Relaxed crystal structures

AgCu3S8 (R-3), relaxed in r2SCAN+rVV10:
{"group": "R-3", "cell": {"a": 8.286, "c": 10.132}, "sites": [["Ag", "3a", 0, 0, 0], ["Cu", "9e", 0.5, 0, 0], ["S", "6c", 0, 0, 0.3997], ["S", "18f", 0.2442, 0.9682, 0.8609]]}

Cu3HgS8 (C2/m), relaxed in r2SCAN+rVV10:
{"group": "C2/m", "cell": {"a": 9.586, "b": 7.416, "c": 7.63, "beta": 129.1}, "sites": [["Hg", "2a", 0, 0, 0], ["Cu", "2b", 0, 0.5, 0], ["Cu", "4h", 0, 0.2467, 0.5], ["S", "4i", 0.305, 0, 0.4292], ["S", "4i", 0.2192, 0, 0.6154], ["S", "8j", 0.1147, 0.2666, 0.8862]]}

AgCu3S8 (C2/m), relaxed in r2SCAN+rVV10:
{"group": "C2/m", "cell": {"a": 9.496, "b": 7.279, "c": 7.592, "beta": 128.94}, "sites": [["Ag", "2a", 0, 0, 0], ["Cu", "2b", 0, 0.5, 0], ["Cu", "4h", 0, 0.2502, 0.5], ["S", "4i", 0.2973, 0, 0.419], ["S", "4i", 0.2187, 0, 0.6132], ["S", "8j", 0.1139, 0.2606, 0.8896]]}

CuHgS4 (P-4), relaxed in r2SCAN+rVV10:
{"group": "P-4", "cell": {"a": 5.478, "c": 4.092}, "sites": [["Cu", "1a", 0, 0, 0], ["Hg", "1c", 0.5, 0.5, 0], ["S", "4h", 0.1079, 0.3453, 0.2673]]}

HgS2 (P-421m), relaxed in r2SCAN+rVV10:
{"group": "P-42_1m", "cell": {"a": 5.596, "c": 4.302}, "sites": [["Hg", "2a", 0, 0, 0], ["S", "4e", 0.1308, 0.6308, 0.3201]]}

CuS2 (Pnma), relaxed in r2SCAN+rVV10:
{"group": "Pnma", "cell": {"a": 11.895, "b": 3.535, "c": 4.724}, "sites": [["Cu", "4c", 0.8683, 0.25, 0.8654], ["S", "4c", 0.0785, 0.25, 0.8093], ["S", "4c", 0.174, 0.25, 0.4547]]}

CuS2 (C2/m), relaxed in r2SCAN:
{"group": "C2/m", "cell": {"a": 18.02, "b": 3.564, "c": 4.713, "beta": 97.69}, "sites": [["Cu", "2a", 0, 0, 0], ["Cu", "4i", 0.6612, 0, 0.5915], ["S", "4i", 0.5334, 0, 0.3428], ["S", "4i", 0.1331, 0, 0.8967], ["S", "4i", 0.1972, 0, 0.2835]]}

CuS2 (P2/m), relaxed in r2SCAN+rVV10:
{"group": "P2/m", "cell": {"a": 12.074, "b": 3.548, "c": 4.738, "beta": 101.62}, "sites": [["Cu", "1a", 0, 0, 0], ["Cu", "1g", 0.5, 0, 0.5], ["Cu", "2n", 0.2412, 0.5, 0.6313], ["S", "2n", 0.0499, 0.5, 0.3509], ["S", "2m", 0.2, 0, 0.9299], ["S", "2m", 0.2941, 0, 0.3352], ["S", "2n", 0.4555, 0.5, 0.7959]]}
